Relaxed structures from a DFT study of Cu on Zn's site next to interstitial Li in ZnO (P63mc)

They can include metastable forms and reference structures, such as a clean host or a free molecule. Learned potentials proposed many of the starting structures, and made any amorphous part.

A periodic cell (CuLiO150Zn149, charge +1, net moment 1 μB), relaxed in HSE06:
301
Lattice="16.2469 0 0 -8.1234 14.0702 0 0 0 15.663" pbc="T T T"
Zn 4.872 4.687 0.009
Zn 8.128 4.681 0.004
Zn 3.246 7.508 0.002
Zn 6.502 7.511 0.007
Zn 9.754 7.505 0.004
O 0.001 1.878 1.973
O 3.248 1.864 1.973
O 6.497 1.867 1.989
O 9.749 1.857 1.972
O 12.998 1.876 1.972
O -1.622 4.692 1.973
O 1.617 4.697 1.976
O 4.873 4.686 2.011
O 8.131 4.672 2.005
O 11.386 4.691 1.976
O -3.249 7.501 1.984
O 0.005 7.502 1.984
O 3.263 7.503 1.997
O 6.511 7.52 2.012
O 9.741 7.494 2.002
O -4.882 10.311 1.985
O -1.63 10.313 1.978
O 1.62 10.316 1.98
O 4.853 10.335 1.965
O 8.131 10.33 1.975
O -6.498 13.132 1.973
O -3.254 13.124 1.979
O -0.005 13.125 1.979
O 3.243 13.131 1.971
O 6.496 13.134 1.973
Zn 6.486 9.434 2.548
Zn 1.618 0.934 2.597
Zn 4.869 0.925 2.6
Zn 8.125 0.925 2.601
Zn 11.38 0.931 2.596
Zn 14.623 0.94 2.595
Zn 3.224 3.736 2.565
Zn 6.499 3.733 2.601
Zn 9.781 3.727 2.565
Zn 13.009 3.749 2.598
Zn -0.005 3.751 2.598
Zn 8.129 6.545 2.591
Zn -1.621 6.565 2.602
Zn 1.627 6.569 2.606
Zn 4.881 6.568 2.597
Zn 11.38 6.563 2.604
Zn -3.252 9.378 2.602
Zn -0.005 9.38 2.601
Zn 3.243 9.387 2.603
Zn 9.743 9.379 2.605
Zn -4.88 12.19 2.6
Zn -1.629 12.187 2.6
Zn 1.623 12.192 2.6
Zn 4.868 12.209 2.599
Zn 8.123 12.208 2.598
O 1.618 0.933 4.585
O 4.869 0.933 4.59
O 8.121 0.936 4.591
O 11.384 0.931 4.584
O 14.625 0.943 4.582
O 3.203 3.728 4.563
O 9.815 3.705 4.562
O -0.002 3.755 4.586
O 6.497 3.756 4.613
O 13.013 3.751 4.586
O 8.064 6.491 4.636
O -1.618 6.568 4.59
O 1.664 6.573 4.597
O 4.98 6.566 4.623
O 11.353 6.561 4.596
O -3.263 9.374 4.589
O -0.005 9.377 4.588
O 3.251 9.374 4.592
O 9.713 9.355 4.598
O 6.455 9.481 4.559
O -4.886 12.182 4.588
O -1.631 12.188 4.587
O 1.622 12.19 4.588
O 4.865 12.217 4.585
O 8.12 12.206 4.586
Cu 6.583 7.646 4.924
Zn 4.793 4.631 5.111
Zn 8.219 4.57 5.134
Zn 9.763 1.833 5.216
Zn -0.002 1.879 5.21
Zn 3.238 1.85 5.213
Zn 6.493 1.854 5.217
Zn 13.004 1.875 5.21
Zn -1.619 4.694 5.217
Zn 1.601 4.699 5.215
Zn 11.408 4.688 5.218
Zn -3.25 7.501 5.21
Zn 0.014 7.503 5.208
Zn 3.295 7.506 5.22
Zn 9.736 7.486 5.23
Zn -4.89 10.305 5.208
Zn -1.633 10.31 5.211
Zn 1.615 10.313 5.21
Zn 4.825 10.366 5.236
Zn 8.126 10.353 5.226
Zn -6.5 13.133 5.217
Zn -3.257 13.118 5.209
Zn -0.007 13.12 5.21
Zn 3.24 13.134 5.219
Zn 6.494 13.143 5.212
Li 6.511 5.737 6.416
O 4.963 4.76 7.144
O 0.006 1.883 7.195
O 3.266 1.903 7.197
O 6.497 1.857 7.203
O 9.732 1.897 7.199
O 12.994 1.881 7.196
O -1.622 4.689 7.203
O 1.652 4.698 7.198
O 8.044 4.745 7.157
O 11.352 4.693 7.201
O 6.52 7.427 7.214
O -3.244 7.504 7.195
O 0.002 7.505 7.194
O 3.239 7.521 7.203
O 9.772 7.515 7.209
O -4.877 10.319 7.194
O -1.629 10.317 7.196
O 1.619 10.323 7.196
O 4.877 10.31 7.211
O 8.112 10.307 7.203
O -6.502 13.139 7.202
O -3.254 13.128 7.195
O -0.003 13.129 7.196
O 3.247 13.138 7.204
O 6.497 13.135 7.197
Zn 4.864 0.921 7.831
Zn 8.129 0.921 7.832
Zn 11.369 0.949 7.824
Zn 14.624 0.944 7.818
Zn 1.632 0.951 7.821
Zn 0.013 3.757 7.823
Zn 3.294 3.784 7.805
Zn 9.715 3.775 7.814
Zn 12.994 3.754 7.824
Zn -1.62 6.567 7.823
Zn 1.614 6.573 7.83
Zn 11.397 6.567 7.837
Zn 6.495 9.333 7.805
Zn -3.251 9.381 7.824
Zn -0.005 9.382 7.824
Zn 3.235 9.402 7.838
Zn 9.753 9.399 7.835
Zn -4.879 12.194 7.823
Zn -1.628 12.19 7.823
Zn 1.623 12.197 7.825
Zn 4.876 12.198 7.83
Zn 8.118 12.195 7.826
Zn 6.496 3.672 7.895
Zn 4.812 6.644 7.923
Zn 8.206 6.63 7.937
O 1.632 0.946 9.805
O 4.875 0.94 9.812
O 8.121 0.941 9.813
O 11.368 0.945 9.807
O 14.624 0.943 9.803
O 6.499 3.749 9.843
O 0.009 3.758 9.806
O 3.273 3.767 9.787
O 9.73 3.764 9.794
O 12.993 3.757 9.807
O -1.623 6.568 9.808
O 1.629 6.57 9.813
O 11.374 6.568 9.818
O -3.253 9.38 9.809
O -0.001 9.381 9.809
O 3.248 9.381 9.819
O 6.498 9.367 9.8
O 9.746 9.379 9.817
O -4.875 12.195 9.807
O -1.627 12.195 9.808
O 1.623 12.196 9.808
O 4.874 12.195 9.812
O 8.123 12.193 9.809
O 4.869 6.573 9.867
O 8.137 6.568 9.877
Zn 0.002 1.879 10.428
Zn 3.252 1.888 10.43
Zn 9.747 1.883 10.433
Zn 12.999 1.878 10.429
Zn -1.622 4.691 10.429
Zn 1.635 4.691 10.431
Zn 11.368 4.688 10.436
Zn -3.243 7.506 10.44
Zn -0.001 7.506 10.438
Zn -4.873 10.322 10.439
Zn -1.627 10.318 10.434
Zn 1.619 10.323 10.439
Zn 4.88 10.319 10.434
Zn 8.117 10.318 10.435
Zn -6.499 13.137 10.429
Zn -3.252 13.129 10.437
Zn -0.002 13.13 10.437
Zn 3.248 13.136 10.43
Zn 6.5 13.138 10.43
Zn 6.498 1.858 10.462
Zn 4.874 4.691 10.478
Zn 8.126 4.685 10.482
Zn 3.23 7.518 10.474
Zn 6.502 7.516 10.479
Zn 9.774 7.519 10.479
O 0.001 1.878 12.413
O 3.252 1.884 12.417
O 6.498 1.877 12.438
O 9.746 1.881 12.418
O 12.998 1.878 12.413
O -1.623 4.692 12.415
O 1.632 4.691 12.418
O 11.369 4.69 12.421
O -3.249 7.504 12.424
O 0.002 7.504 12.422
O 3.25 7.505 12.448
O -4.875 10.318 12.423
O -1.626 10.317 12.42
O 1.623 10.319 12.422
O 4.876 10.317 12.422
O 8.121 10.317 12.423
O -6.497 13.134 12.415
O -3.251 13.133 12.421
O -0.002 13.133 12.42
O 3.246 13.134 12.415
O 6.499 13.136 12.414
O 4.877 4.692 12.453
O 8.122 4.689 12.456
O 6.501 7.505 12.456
O 9.751 7.505 12.453
Zn 1.624 0.94 13.036
Zn 4.869 0.935 13.049
Zn 8.127 0.934 13.049
Zn 11.375 0.939 13.036
Zn 14.623 0.941 13.039
Zn 0.001 3.753 13.036
Zn 13.001 3.752 13.037
Zn -1.623 6.566 13.045
Zn -3.25 9.381 13.048
Zn -0.002 9.381 13.047
Zn -4.876 12.195 13.044
Zn -1.626 12.193 13.045
Zn 1.624 12.196 13.043
Zn 4.874 12.2 13.034
Zn 8.123 12.199 13.037
Zn 6.498 3.746 13.075
Zn 9.755 3.748 13.062
Zn 3.246 3.751 13.062
Zn 1.62 6.564 13.054
Zn 4.873 6.569 13.075
Zn 8.128 6.567 13.075
Zn 11.381 6.563 13.057
Zn 3.247 9.389 13.052
Zn 6.499 9.389 13.061
Zn 9.748 9.388 13.057
O 1.624 0.938 15.023
O 4.873 0.934 15.034
O 8.122 0.934 15.034
O 11.375 0.938 15.023
O 14.623 0.94 15.025
O 9.752 3.749 15.048
O 0.001 3.753 15.023
O 3.25 3.752 15.048
O 13.001 3.752 15.024
O -1.623 6.567 15.032
O 1.627 6.569 15.04
O 11.374 6.567 15.043
O -3.252 9.379 15.034
O -0.002 9.379 15.033
O 3.245 9.379 15.037
O 9.748 9.377 15.043
O -4.877 12.191 15.031
O -1.627 12.192 15.031
O 1.623 12.193 15.029
O 4.873 12.201 15.021
O 8.123 12.198 15.024
O 6.498 3.748 15.061
O 4.878 6.566 15.064
O 8.124 6.562 15.065
O 6.497 9.384 15.05
Zn 0 1.877 15.647
Zn 3.247 1.867 15.649
Zn 9.751 1.863 15.648
Zn 12.999 1.876 15.647
Zn -1.623 4.69 15.649
Zn 4.863 10.331 15.641
Zn 8.129 10.329 15.649
Zn -6.5 13.134 15.648
Zn 3.247 13.133 15.647
Zn 6.498 13.136 15.647
Zn 6.498 1.863 15.661
Zn 1.617 4.692 15.651
Zn 11.384 4.689 15.651
Zn -3.245 7.505 15.659
Zn -0.001 7.506 15.658
Zn -4.873 10.318 15.659
Zn -1.627 10.317 15.654
Zn 1.619 10.32 15.656
Zn -3.252 13.126 15.654
Zn -0.002 13.126 15.654

A periodic cell (CuLiO150Zn149), relaxed in HSE06:
301
Lattice="16.2469 0 0 -8.1234 14.0702 0 0 0 15.663" pbc="T T T"
Zn -0.001 1.851 0.025
Zn 4.883 4.693 0.002
Zn 11.363 4.693 0.002
Zn -3.253 7.503 0.003
Zn -0.001 7.509 0.008
Zn 3.252 7.503 0.003
O 3.302 1.893 1.932
O 12.943 1.893 1.932
O -6.487 13.069 1.928
O 6.486 13.069 1.928
O -0.001 1.817 2.049
O 6.508 1.879 1.978
O 9.737 1.879 1.978
O -1.635 4.689 1.969
O 1.634 4.689 1.969
O 4.879 4.692 1.985
O 8.123 4.69 1.98
O 11.367 4.692 1.985
O -3.249 7.498 1.988
O -0.001 7.501 1.994
O 3.248 7.498 1.988
O 6.498 7.499 1.981
O 9.748 7.499 1.981
O -4.869 10.299 1.978
O -1.624 10.316 1.984
O 1.623 10.316 1.984
O 4.868 10.299 1.978
O 8.123 10.301 1.977
O -3.25 13.13 1.982
O -0.001 13.131 1.981
O 3.249 13.13 1.982
Zn 1.758 0.86 2.494
Zn 14.488 0.86 2.494
Zn -0.001 3.764 2.516
Zn 4.897 0.936 2.613
Zn 8.123 0.936 2.61
Zn 11.349 0.936 2.613
Zn 3.256 3.751 2.606
Zn 6.501 3.752 2.608
Zn 9.744 3.752 2.608
Zn 12.989 3.751 2.606
Zn -1.626 6.563 2.611
Zn 1.625 6.563 2.611
Zn 4.876 6.565 2.613
Zn 8.123 6.564 2.606
Zn 11.37 6.565 2.613
Zn -3.245 9.373 2.61
Zn -0.001 9.38 2.612
Zn 3.244 9.373 2.61
Zn 6.498 9.374 2.607
Zn 9.748 9.374 2.607
Zn -4.863 12.169 2.61
Zn -1.624 12.193 2.608
Zn 1.623 12.193 2.608
Zn 4.862 12.169 2.61
Zn 8.123 12.181 2.595
Li -0.001 1.578 4.018
O 1.667 0.896 4.463
O 14.579 0.896 4.463
O -0.001 3.763 4.509
O 4.869 0.948 4.593
O 8.123 0.943 4.594
O 11.377 0.948 4.593
O 3.245 3.755 4.591
O 6.498 3.754 4.593
O 9.747 3.754 4.593
O 13 3.755 4.591
O -1.624 6.568 4.599
O 1.623 6.568 4.599
O 4.872 6.563 4.598
O 8.123 6.565 4.592
O 11.373 6.563 4.598
O -3.248 9.38 4.594
O -0.001 9.384 4.597
O 3.247 9.38 4.594
O 6.499 9.377 4.592
O 9.746 9.377 4.592
O -4.875 12.186 4.59
O -1.627 12.2 4.593
O 1.626 12.2 4.593
O 4.873 12.186 4.59
O 8.123 12.192 4.577
Zn 3.19 1.859 5.194
Zn 6.492 1.877 5.217
Zn 9.754 1.877 5.217
Zn 13.055 1.859 5.194
Zn -1.639 4.701 5.226
Zn 1.638 4.701 5.226
Zn 4.872 4.684 5.22
Zn 8.123 4.69 5.216
Zn 11.374 4.684 5.22
Zn -3.253 7.508 5.219
Zn -0.001 7.511 5.226
Zn 3.252 7.508 5.219
Zn 6.499 7.503 5.217
Zn 9.747 7.503 5.217
Zn -4.878 10.319 5.215
Zn -1.627 10.325 5.217
Zn 1.626 10.325 5.217
Zn 4.877 10.319 5.215
Zn 8.123 10.326 5.212
Zn -3.26 13.14 5.21
Zn -0.001 13.137 5.214
Zn 3.259 13.14 5.21
Zn -6.508 13.167 5.195
Zn 6.507 13.167 5.195
Cu -0.001 2.621 5.956
O 3.243 1.881 7.193
O 6.499 1.881 7.203
O 9.747 1.881 7.203
O 13.003 1.881 7.193
O -1.626 4.729 7.233
O 1.625 4.729 7.232
O 4.867 4.691 7.207
O 8.123 4.693 7.202
O 11.379 4.691 7.207
O -3.258 7.519 7.205
O -0.001 7.521 7.213
O 3.257 7.519 7.205
O 6.499 7.505 7.203
O 9.747 7.505 7.203
O -4.878 10.321 7.201
O -1.627 10.327 7.203
O 1.626 10.327 7.203
O 4.877 10.321 7.201
O 8.123 10.325 7.2
O -6.497 13.139 7.191
O -3.253 13.139 7.2
O -0.001 13.137 7.2
O 3.252 13.139 7.2
O 6.496 13.139 7.191
O -0.001 1.891 7.611
Zn 4.871 0.948 7.816
Zn 8.123 0.943 7.822
Zn 11.375 0.948 7.816
Zn 3.241 3.752 7.834
Zn 6.497 3.756 7.824
Zn 9.749 3.756 7.824
Zn 13.005 3.752 7.834
Zn -1.635 6.606 7.844
Zn 1.634 6.606 7.844
Zn 4.874 6.568 7.826
Zn 8.123 6.568 7.826
Zn 11.371 6.568 7.826
Zn -3.253 9.394 7.827
Zn -0.001 9.399 7.83
Zn 3.252 9.394 7.827
Zn 6.501 9.382 7.821
Zn 9.745 9.382 7.821
Zn -4.878 12.196 7.817
Zn -1.628 12.204 7.822
Zn 1.626 12.204 7.822
Zn 4.876 12.196 7.817
Zn 8.123 12.206 7.817
Zn 1.668 0.911 7.881
Zn 14.578 0.911 7.881
Zn -0.001 3.904 8.027
O 4.875 0.945 9.807
O 8.123 0.94 9.808
O 11.371 0.945 9.807
O 3.246 3.757 9.826
O 6.5 3.756 9.81
O 9.746 3.756 9.81
O 13 3.757 9.826
O -1.628 6.58 9.831
O 1.627 6.58 9.831
O 4.873 6.57 9.813
O 8.123 6.568 9.812
O 11.373 6.57 9.813
O -3.248 9.386 9.813
O -0.001 9.388 9.817
O 3.247 9.386 9.813
O 6.497 9.379 9.807
O 9.748 9.379 9.807
O -4.874 12.193 9.807
O -1.624 12.198 9.808
O 1.623 12.198 9.808
O 4.873 12.193 9.807
O 8.123 12.196 9.811
O 1.649 0.926 9.874
O 14.597 0.926 9.874
O -0.001 3.801 9.957
Zn -0.001 1.869 10.425
Zn 6.501 1.879 10.429
Zn 9.745 1.879 10.429
Zn 4.88 4.695 10.434
Zn 8.123 4.693 10.436
Zn 11.366 4.695 10.434
Zn -3.258 7.516 10.444
Zn -0.001 7.516 10.45
Zn 3.257 7.516 10.444
Zn 6.499 7.506 10.435
Zn 9.746 7.506 10.435
Zn -4.876 10.319 10.43
Zn -1.626 10.326 10.438
Zn 1.625 10.326 10.438
Zn 4.875 10.319 10.43
Zn 8.123 10.316 10.424
Zn -3.251 13.137 10.423
Zn -0.001 13.135 10.433
Zn 3.25 13.137 10.423
Zn 3.262 1.883 10.461
Zn 12.984 1.883 10.461
Zn -1.659 4.72 10.499
Zn 1.658 4.72 10.499
Zn -6.496 13.119 10.453
Zn 6.495 13.119 10.453
O -0.001 1.873 12.435
O 3.256 1.878 12.447
O 6.502 1.879 12.416
O 9.744 1.879 12.416
O 12.99 1.878 12.447
O 4.88 4.694 12.42
O 8.123 4.692 12.422
O 11.366 4.694 12.42
O -3.252 7.506 12.429
O -0.001 7.51 12.434
O 3.251 7.506 12.429
O 6.499 7.502 12.421
O 9.747 7.502 12.421
O -4.874 10.313 12.416
O -1.625 10.319 12.424
O 1.624 10.319 12.424
O 4.873 10.313 12.416
O 8.123 10.308 12.411
O -6.495 13.125 12.439
O -3.245 13.13 12.41
O -0.001 13.133 12.419
O 3.243 13.13 12.41
O 6.494 13.125 12.439
O -1.631 4.699 12.475
O 1.63 4.699 12.475
Zn 1.622 0.937 13.048
Zn 4.886 0.931 13.039
Zn 8.123 0.938 13.043
Zn 11.359 0.931 13.039
Zn 14.624 0.937 13.048
Zn 6.501 3.752 13.046
Zn 9.745 3.752 13.046
Zn 4.876 6.568 13.05
Zn 8.123 6.566 13.046
Zn 11.37 6.568 13.05
Zn -3.25 9.383 13.049
Zn 3.248 9.383 13.049
Zn 6.498 9.378 13.043
Zn 9.748 9.378 13.043
Zn -4.862 12.187 13.037
Zn -1.623 12.195 13.046
Zn 1.622 12.195 13.046
Zn 4.861 12.187 13.037
Zn 8.123 12.179 13.032
Zn -0.001 3.742 13.062
Zn 3.265 3.757 13.054
Zn 12.981 3.757 13.054
Zn -1.626 6.583 13.065
Zn 1.625 6.583 13.065
Zn -0.001 9.388 13.053
O 1.626 0.931 15.048
O 4.89 0.927 15.021
O 8.123 0.935 15.028
O 11.356 0.927 15.021
O 14.62 0.931 15.048
O 3.26 3.76 15.034
O 6.5 3.751 15.032
O 9.746 3.751 15.032
O 12.986 3.76 15.034
O -1.623 6.571 15.048
O 1.622 6.571 15.048
O 4.874 6.566 15.036
O 8.123 6.565 15.033
O 11.372 6.566 15.036
O -3.246 9.375 15.035
O -0.001 9.38 15.039
O 3.244 9.375 15.035
O 6.496 9.375 15.029
O 9.75 9.375 15.029
O -4.856 12.18 15.019
O -1.622 12.191 15.032
O 1.621 12.191 15.032
O 4.855 12.18 15.019
O 8.123 12.172 15.012
O -0.001 3.73 15.066
Zn 3.272 1.878 15.615
Zn 12.974 1.878 15.615
Zn -1.634 4.691 15.642
Zn 1.633 4.691 15.642
Zn -6.494 13.101 15.612
Zn 6.493 13.101 15.612
Zn 6.503 1.875 15.657
Zn 9.742 1.875 15.657
Zn 8.123 4.689 15.658
Zn 6.499 7.502 15.659
Zn 9.747 7.502 15.659
Zn -4.872 10.31 15.657
Zn -1.625 10.318 15.661
Zn 1.624 10.318 15.661
Zn 4.871 10.31 15.657
Zn 8.123 10.304 15.657
Zn -3.245 13.127 15.659
Zn -0.001 13.132 15.658
Zn 3.244 13.127 15.659

A periodic cell (CuLiO150Zn149, charge +1, net moment 1 μB), relaxed in DD-r2SCAN (23.1% exact exchange):
301
Lattice="16.1289 0 0 -8.0644 13.968 0 0 0 15.5288" pbc="T T T"
Zn 6.449 1.85 0.004
Zn 8.068 4.646 0.015
Zn 4.836 4.654 0.02
Zn 9.683 7.45 0.012
Zn 3.223 7.454 0.009
Zn 6.455 7.457 0.024
Zn -4.839 10.243 0
O 3.223 1.849 1.96
O 9.677 1.84 1.959
O 0 1.865 1.959
O 6.448 1.855 1.981
O 12.903 1.862 1.959
O 8.072 4.635 2.001
O -1.61 4.659 1.959
O 1.603 4.664 1.962
O 4.836 4.654 2.006
O 11.305 4.657 1.962
O -3.225 7.447 1.972
O 0.006 7.448 1.971
O 3.241 7.448 1.988
O 9.67 7.438 1.995
O 6.467 7.466 2.016
O -4.849 10.235 1.974
O -1.62 10.238 1.965
O 1.606 10.241 1.967
O 4.814 10.261 1.954
O 8.069 10.254 1.968
O -6.452 13.037 1.959
O -3.232 13.028 1.967
O -0.007 13.03 1.968
O 3.217 13.035 1.957
O 6.447 13.039 1.96
Zn 3.197 3.708 2.544
Zn 9.714 3.696 2.544
Zn 6.434 9.367 2.538
Zn 1.605 0.926 2.577
Zn 4.832 0.918 2.582
Zn 8.064 0.919 2.583
Zn 11.298 0.923 2.576
Zn 14.517 0.933 2.575
Zn -0.005 3.724 2.578
Zn 6.45 3.707 2.59
Zn 12.916 3.721 2.578
Zn -1.608 6.517 2.582
Zn 1.616 6.522 2.587
Zn 4.846 6.522 2.594
Zn 8.072 6.494 2.584
Zn 11.3 6.514 2.585
Zn -3.23 9.31 2.582
Zn -0.007 9.312 2.581
Zn 3.216 9.319 2.585
Zn 9.67 9.31 2.587
Zn -4.847 12.1 2.581
Zn -1.619 12.098 2.581
Zn 1.609 12.104 2.58
Zn 4.831 12.121 2.58
Zn 8.063 12.12 2.578
O 1.604 0.925 4.55
O 11.303 0.922 4.548
O 14.519 0.936 4.547
O 3.17 3.695 4.526
O 9.755 3.671 4.525
O 6.4 9.421 4.533
O 4.832 0.926 4.556
O 8.059 0.931 4.558
O -0.004 3.727 4.55
O 6.448 3.736 4.588
O 12.922 3.722 4.55
O 8.013 6.434 4.615
O -1.605 6.52 4.555
O 1.652 6.525 4.563
O 4.944 6.518 4.596
O 11.276 6.511 4.561
O -3.243 9.306 4.554
O -0.009 9.309 4.553
O 3.221 9.306 4.558
O 9.637 9.284 4.566
O -4.853 12.092 4.554
O -1.622 12.099 4.553
O 1.607 12.103 4.554
O 4.827 12.13 4.551
O 8.06 12.12 4.551
Cu 6.57 7.609 4.919
Zn 8.169 4.524 5.094
Zn 4.744 4.602 5.064
Zn 3.211 1.835 5.172
Zn 6.442 1.844 5.177
Zn 9.693 1.815 5.175
Zn -0.003 1.865 5.168
Zn 12.909 1.861 5.168
Zn -1.607 4.66 5.176
Zn 1.586 4.666 5.173
Zn 11.33 4.652 5.177
Zn -3.223 7.446 5.168
Zn 0.016 7.449 5.166
Zn 3.277 7.449 5.176
Zn 9.671 7.426 5.19
Zn -4.859 10.228 5.166
Zn -1.625 10.235 5.169
Zn 1.599 10.238 5.169
Zn 4.779 10.294 5.196
Zn 8.064 10.283 5.184
Zn -6.454 13.038 5.176
Zn -3.236 13.022 5.167
Zn -0.01 13.026 5.168
Zn 3.213 13.038 5.178
Zn 6.445 13.048 5.17
Li 6.461 5.679 6.325
O 6.448 1.844 7.148
O 0.005 1.87 7.138
O 3.242 1.891 7.141
O 9.66 1.883 7.143
O 12.898 1.867 7.139
O -1.61 4.655 7.147
O 1.64 4.664 7.141
O 4.926 4.726 7.084
O 7.986 4.707 7.1
O 11.268 4.658 7.145
O -3.22 7.449 7.138
O 6.48 7.378 7.119
O 0.002 7.451 7.137
O 3.217 7.468 7.146
O -4.844 10.244 7.137
O -1.619 10.242 7.14
O 1.605 10.249 7.14
O 8.053 10.233 7.146
O -6.455 13.044 7.146
O -3.232 13.033 7.138
O -0.005 13.034 7.139
O 3.222 13.043 7.148
O 6.449 13.039 7.14
O 9.703 7.459 7.153
O 4.839 10.236 7.157
Zn 3.274 3.76 7.739
Zn 6.447 9.268 7.738
Zn 1.621 0.945 7.757
Zn 4.827 0.914 7.767
Zn 8.069 0.915 7.768
Zn 11.284 0.943 7.76
Zn 14.518 0.938 7.753
Zn 6.446 3.647 7.832
Zn 0.014 3.731 7.758
Zn 9.641 3.748 7.752
Zn 12.899 3.727 7.76
Zn -1.607 6.52 7.759
Zn 1.604 6.526 7.765
Zn 11.315 6.518 7.774
Zn 4.785 6.596 7.844
Zn -3.23 9.312 7.759
Zn -0.007 9.314 7.76
Zn 3.208 9.333 7.774
Zn 9.681 9.329 7.772
Zn -4.845 12.104 7.759
Zn -1.618 12.102 7.759
Zn 1.608 12.108 7.761
Zn 4.84 12.11 7.767
Zn 8.058 12.107 7.763
Zn 8.145 6.575 7.863
O 1.62 0.94 9.726
O 4.839 0.934 9.734
O 8.061 0.935 9.735
O 11.284 0.939 9.728
O 14.517 0.936 9.723
O 0.01 3.731 9.727
O 3.251 3.742 9.708
O 9.657 3.738 9.717
O 12.898 3.73 9.728
O -1.611 6.521 9.729
O 1.619 6.523 9.733
O 11.289 6.52 9.74
O -3.231 9.311 9.729
O -0.002 9.313 9.729
O 3.224 9.313 9.74
O 6.451 9.296 9.715
O 9.673 9.31 9.738
O -4.841 12.105 9.728
O -1.616 12.107 9.729
O 1.61 12.108 9.73
O 4.838 12.106 9.734
O 8.063 12.104 9.731
O 6.451 3.724 9.766
O 4.839 6.527 9.776
O 8.074 6.52 9.791
Zn 0.001 1.866 10.341
Zn 3.228 1.877 10.344
Zn 9.674 1.87 10.348
Zn 12.904 1.864 10.342
Zn -1.61 4.657 10.342
Zn 1.624 4.657 10.344
Zn -1.616 10.243 10.347
Zn 4.845 10.242 10.347
Zn 8.056 10.242 10.349
Zn -6.452 13.042 10.343
Zn 3.223 13.041 10.344
Zn 6.452 13.043 10.344
Zn 6.449 1.846 10.377
Zn 4.839 4.661 10.393
Zn 8.065 4.653 10.398
Zn 11.284 4.654 10.351
Zn -3.22 7.451 10.354
Zn 0 7.451 10.35
Zn 3.211 7.462 10.384
Zn 6.455 7.461 10.396
Zn 9.7 7.462 10.392
Zn -4.839 10.246 10.353
Zn 1.607 10.248 10.352
Zn -3.23 13.035 10.35
Zn -0.003 13.035 10.35
O 0.001 1.865 12.31
O 3.228 1.872 12.316
O 6.45 1.865 12.339
O 9.674 1.868 12.318
O 12.903 1.864 12.311
O -1.612 4.658 12.312
O 1.621 4.657 12.316
O 11.285 4.655 12.321
O -3.226 7.449 12.323
O 0.003 7.449 12.32
O 3.23 7.449 12.345
O -4.842 10.242 12.322
O -1.616 10.242 12.318
O 1.611 10.243 12.321
O 4.842 10.241 12.32
O 8.06 10.241 12.322
O -6.451 13.039 12.313
O -3.228 13.037 12.319
O -0.004 13.038 12.319
O 3.222 13.038 12.313
O 6.452 13.04 12.313
O 4.842 4.66 12.352
O 8.062 4.656 12.358
O 9.677 7.449 12.352
O 6.454 7.45 12.357
Zn 1.612 0.934 12.926
Zn 4.832 0.928 12.94
Zn 8.066 0.928 12.941
Zn 11.291 0.932 12.927
Zn 14.517 0.934 12.929
Zn 0.001 3.726 12.926
Zn 12.906 3.725 12.927
Zn -1.611 6.519 12.936
Zn 1.61 6.517 12.945
Zn 11.297 6.516 12.949
Zn -3.228 9.312 12.939
Zn -0.003 9.312 12.937
Zn 3.223 9.319 12.942
Zn 9.675 9.319 12.95
Zn -4.841 12.106 12.936
Zn -1.616 12.104 12.936
Zn 1.611 12.107 12.934
Zn 4.837 12.11 12.924
Zn 8.064 12.11 12.928
Zn 3.223 3.725 12.955
Zn 6.45 3.72 12.971
Zn 9.682 3.721 12.956
Zn 4.838 6.522 12.973
Zn 8.067 6.52 12.974
Zn 6.45 9.32 12.958
O 1.611 0.931 14.897
O 4.837 0.927 14.911
O 8.061 0.927 14.911
O 11.292 0.931 14.898
O 14.517 0.933 14.9
O 0.001 3.726 14.898
O 3.228 3.726 14.927
O 6.45 3.722 14.942
O 9.679 3.721 14.927
O 12.907 3.724 14.899
O -1.611 6.519 14.907
O 1.616 6.522 14.915
O 4.845 6.519 14.947
O 8.063 6.514 14.948
O 11.29 6.52 14.92
O -3.23 9.31 14.91
O -0.004 9.311 14.908
O 3.22 9.31 14.913
O 6.449 9.314 14.932
O 9.675 9.308 14.921
O -4.842 12.102 14.907
O -1.616 12.103 14.907
O 1.61 12.105 14.905
O 4.837 12.111 14.896
O 8.062 12.108 14.9
Zn 9.679 1.848 15.517
Zn -0.001 1.864 15.515
Zn 3.222 1.853 15.517
Zn 12.904 1.862 15.515
Zn -1.611 4.656 15.516
Zn 1.604 4.659 15.519
Zn 11.302 4.655 15.519
Zn -3.221 7.45 15.527
Zn -0.001 7.451 15.526
Zn -1.616 10.241 15.522
Zn 1.606 10.245 15.524
Zn 4.826 10.256 15.512
Zn 8.069 10.254 15.522
Zn -6.454 13.039 15.516
Zn -3.229 13.03 15.523
Zn -0.003 13.03 15.524
Zn 3.223 13.037 15.515
Zn 6.449 13.04 15.515
